Relaxed crystal structures

Al2Hf4N3 (P-3m1), relaxed in r2SCAN:
{"group": "P-3m1", "cell": {"a": 3.168, "c": 14.751}, "sites": [["N", "1a", 0, 0, 0], ["Hf", "2d", "1/3", "2/3", 0.0921], ["N", "2d", "2/3", "1/3", 0.1773], ["Hf", "2c", 0, 0, 0.2656], ["Al", "2d", "1/3", "2/3", 0.4233]]}

Hf8Al2Bi2N5 (P-3m1), relaxed in r2SCAN:
{"group": "P-3m1", "cell": {"a": 3.212, "c": 31.132}, "sites": [["N", "1a", 0, 0, 0], ["Hf", "2d", "1/3", "2/3", 0.0406], ["Al", "2d", "2/3", "1/3", 0.1138], ["Hf", "2d", "1/3", "2/3", 0.1861], ["N", "2c", 0, 0, 0.2292], ["Hf", "2d", "2/3", "1/3", 0.2699], ["N", "2d", "1/3", "2/3", 0.311], ["Hf", "2c", 0, 0, 0.3541], ["Bi", "2d", "2/3", "1/3", 0.435]]}

Hf8Al2Pb2N5 (P-3m1), relaxed in r2SCAN:
{"group": "P-3m1", "cell": {"a": 3.206, "c": 31.082}, "sites": [["N", "1a", 0, 0, 0], ["Hf", "2d", "1/3", "2/3", 0.0409], ["Al", "2d", "2/3", "1/3", 0.1143], ["Hf", "2d", "1/3", "2/3", 0.1866], ["N", "2c", 0, 0, 0.2298], ["Hf", "2d", "2/3", "1/3", 0.2709], ["N", "2d", "1/3", "2/3", 0.3119], ["Hf", "2c", 0, 0, 0.3544], ["Pb", "2d", "2/3", "1/3", 0.4397]]}

Hf8Cd2Al2N5 (P-3m1), relaxed in r2SCAN:
{"group": "P-3m1", "cell": {"a": 3.178, "c": 29.577}, "sites": [["N", "1a", 0, 0, 0], ["Hf", "2d", "1/3", "2/3", 0.0431], ["Al", "2d", "2/3", "1/3", 0.1208], ["Hf", "2d", "1/3", "2/3", 0.1971], ["N", "2c", 0, 0, 0.2429], ["Hf", "2d", "2/3", "1/3", 0.2865], ["N", "2d", "1/3", "2/3", 0.3297], ["Hf", "2c", 0, 0, 0.3749], ["Cd", "2d", "2/3", "1/3", 0.4586]]}

Hf8Cd2Al2N5 (R3m), relaxed in r2SCAN:
{"group": "R3m", "cell": {"a": 3.189, "c": 88.413}, "sites": [["N", "3a", 0, 0, 0.3333], ["Hf", "3a", 0, 0, 0.0162], ["Hf", "3a", 0, 0, 0.9837], ["N", "3a", 0, 0, 0.6969], ["N", "3a", 0, 0, 0.6364], ["Hf", "3a", 0, 0, 0.3783], ["Hf", "3a", 0, 0, 0.2883], ["Al", "3a", 0, 0, 0.0708], ["Al", "3a", 0, 0, 0.9292], ["Hf", "3a", 0, 0, 0.43], ["Hf", "3a", 0, 0, 0.2367], ["N", "3a", 0, 0, 0.7778], ["N", "3a", 0, 0, 0.5554], ["Hf", "3a", 0, 0, 0.1252], ["Hf", "3a", 0, 0, 0.8748], ["Cd", "3a", 0, 0, 0.4863], ["Cd", "3a", 0, 0, 0.1803]]}

AlHf4N3 (P-6m2), relaxed in r2SCAN:
{"group": "P-6m2", "cell": {"a": 3.173, "c": 12.573}, "sites": [["N", "1c", "1/3", "2/3", 0], ["Hf", "2g", 0, 0, 0.1146], ["N", "2i", "2/3", "1/3", 0.2129], ["Hf", "2h", "1/3", "2/3", 0.3171], ["Al", "1b", 0, 0, 0.5]]}

Hg2Al2Hf9N6 (P-3m1), relaxed in r2SCAN:
{"group": "P-3m1", "cell": {"a": 3.203, "c": 31.683}, "sites": [["Hf", "1a", 0, 0, 0], ["N", "2d", "2/3", "1/3", 0.0417], ["Hf", "2d", "1/3", "2/3", 0.0832], ["N", "2c", 0, 0, 0.123], ["Hf", "2d", "2/3", "1/3", 0.1649], ["Al", "2d", "1/3", "2/3", 0.2361], ["Hf", "2d", "2/3", "1/3", 0.3081], ["N", "2c", 0, 0, 0.3487], ["Hf", "2d", "1/3", "2/3", 0.3872], ["Hg", "2d", "2/3", "1/3", 0.4619]]}

Hf8In2Al2N5 (R-3m), relaxed in r2SCAN:
{"group": "R-3m", "cell": {"a": 3.198, "c": 88.754}, "sites": [["N", "3a", 0, 0, 0], ["Hf", "6c", 0, 0, 0.3181], ["N", "6c", 0, 0, 0.3625], ["Hf", "6c", 0, 0, 0.0439], ["Al", "6c", 0, 0, 0.2638], ["Hf", "6c", 0, 0, 0.0953], ["N", "6c", 0, 0, 0.4429], ["Hf", "6c", 0, 0, 0.2093], ["In", "6c", 0, 0, 0.1517]]}

Hf8In2Al2N5 (P-3m1), relaxed in r2SCAN:
{"group": "P-3m1", "cell": {"a": 3.203, "c": 29.708}, "sites": [["N", "1a", 0, 0, 0], ["Hf", "2d", "1/3", "2/3", 0.0455], ["N", "2d", "2/3", "1/3", 0.087], ["Hf", "2c", 0, 0, 0.1309], ["Al", "2d", "1/3", "2/3", 0.2076], ["Hf", "2c", 0, 0, 0.2842], ["N", "2d", "2/3", "1/3", 0.3273], ["Hf", "2d", "1/3", "2/3", 0.3696], ["In", "2c", 0, 0, 0.4522]]}

Hf8Tl2Al2N5 (P-3m1), relaxed in r2SCAN:
{"group": "P-3m1", "cell": {"a": 3.21, "c": 29.841}, "sites": [["N", "1a", 0, 0, 0], ["Hf", "2d", "1/3", "2/3", 0.0453], ["N", "2d", "2/3", "1/3", 0.0865], ["Hf", "2c", 0, 0, 0.1301], ["Al", "2d", "1/3", "2/3", 0.2062], ["Hf", "2c", 0, 0, 0.2826], ["N", "2d", "2/3", "1/3", 0.3252], ["Hf", "2d", "1/3", "2/3", 0.3672], ["Tl", "2c", 0, 0, 0.4509]]}

Hf8CdAl2PbN5 (P3m1), relaxed in PBEsol:
{"group": "P3m1", "cell": {"a": 3.189, "c": 29.69}, "sites": [["N", "1a", 0, 0, 0], ["Hf", "1b", "1/3", "2/3", 0.0451], ["N", "1c", "2/3", "1/3", 0.0871], ["Hf", "1a", 0, 0, 0.1298], ["Al", "1b", "1/3", "2/3", 0.2064], ["Hf", "1a", 0, 0, 0.2832], ["N", "1c", "2/3", "1/3", 0.3254], ["Hf", "1b", "1/3", "2/3", 0.368], ["Pb", "1a", 0, 0, 0.4535], ["Cd", "1a", 0, 0, 0.5522], ["Hf", "1c", "2/3", "1/3", 0.6328], ["N", "1b", "1/3", "2/3", 0.6743], ["Hf", "1a", 0, 0, 0.7169], ["Al", "1c", "2/3", "1/3", 0.7936], ["Hf", "1a", 0, 0, 0.8702], ["N", "1b", "1/3", "2/3", 0.9127], ["Hf", "1c", "2/3", "1/3", 0.9548]]}

Hf8Tl2Al2N5 (P-3m1), relaxed in PBEsol:
{"group": "P-3m1", "cell": {"a": 3.192, "c": 29.673}, "sites": [["N", "1a", 0, 0, 0], ["Hf", "2d", "1/3", "2/3", 0.0451], ["N", "2d", "2/3", "1/3", 0.0871], ["Hf", "2c", 0, 0, 0.1297], ["Al", "2d", "1/3", "2/3", 0.2062], ["Hf", "2c", 0, 0, 0.283], ["N", "2d", "2/3", "1/3", 0.3254], ["Hf", "2d", "1/3", "2/3", 0.3673], ["Tl", "2c", 0, 0, 0.451]]}

PbCdAl2Hf9N6 (P3m1), relaxed in PBEsol:
{"group": "P3m1", "cell": {"a": 3.18, "c": 32.405}, "sites": [["Hf", "1a", 0, 0, 0], ["N", "1b", "1/3", "2/3", 0.0423], ["Hf", "1c", "2/3", "1/3", 0.0815], ["N", "1a", 0, 0, 0.1208], ["Hf", "1b", "1/3", "2/3", 0.161], ["Al", "1c", "2/3", "1/3", 0.2306], ["Hf", "1b", "1/3", "2/3", 0.3013], ["N", "1a", 0, 0, 0.34], ["Hf", "1c", "2/3", "1/3", 0.379], ["Pb", "1b", "1/3", "2/3", 0.4575], ["Cd", "1b", "1/3", "2/3", 0.5478], ["Hf", "1c", "2/3", "1/3", 0.6219], ["N", "1a", 0, 0, 0.66], ["Hf", "1b", "1/3", "2/3", 0.699], ["Al", "1c", "2/3", "1/3", 0.7695], ["Hf", "1b", "1/3", "2/3", 0.839], ["N", "1a", 0, 0, 0.8791], ["Hf", "1c", "2/3", "1/3", 0.9183], ["N", "1b", "1/3", "2/3", 0.9577]]}

Hf8Cd2Al2N5 (P3m1), relaxed in r2SCAN:
{"group": "P3m1", "cell": {"a": 3.194, "c": 29.321}, "sites": [["Hf", "1a", 0, 0, 0], ["N", "1c", "2/3", "1/3", 0.0434], ["Hf", "1b", "1/3", "2/3", 0.086], ["N", "1a", 0, 0, 0.1325], ["Hf", "1c", "2/3", "1/3", 0.1783], ["N", "1b", "1/3", "2/3", 0.2205], ["Hf", "1a", 0, 0, 0.2652], ["Al", "1c", "2/3", "1/3", 0.3429], ["Hf", "1a", 0, 0, 0.4205], ["N", "1b", "1/3", "2/3", 0.464], ["Hf", "1c", "2/3", "1/3", 0.5076], ["Al", "1a", 0, 0, 0.5851], ["Hf", "1c", "2/3", "1/3", 0.6629], ["N", "1b", "1/3", "2/3", 0.7066], ["Hf", "1a", 0, 0, 0.7489], ["Cd", "1c", "2/3", "1/3", 0.8328], ["Cd", "1b", "1/3", "2/3", 0.9159]]}

Hf8Cd2Al2N5 (P3m1), relaxed in PBEsol:
{"group": "P3m1", "cell": {"a": 3.176, "c": 29.132}, "sites": [["Hf", "1a", 0, 0, 0], ["N", "1c", "2/3", "1/3", 0.0427], ["Hf", "1b", "1/3", "2/3", 0.086], ["N", "1a", 0, 0, 0.1323], ["Hf", "1c", "2/3", "1/3", 0.178], ["N", "1b", "1/3", "2/3", 0.2211], ["Hf", "1a", 0, 0, 0.2649], ["Al", "1c", "2/3", "1/3", 0.343], ["Hf", "1a", 0, 0, 0.4212], ["N", "1b", "1/3", "2/3", 0.4646], ["Hf", "1c", "2/3", "1/3", 0.5078], ["Al", "1a", 0, 0, 0.586], ["Hf", "1c", "2/3", "1/3", 0.6643], ["N", "1b", "1/3", "2/3", 0.7077], ["Hf", "1a", 0, 0, 0.7502], ["Cd", "1c", "2/3", "1/3", 0.8338], ["Cd", "1b", "1/3", "2/3", 0.9163]]}
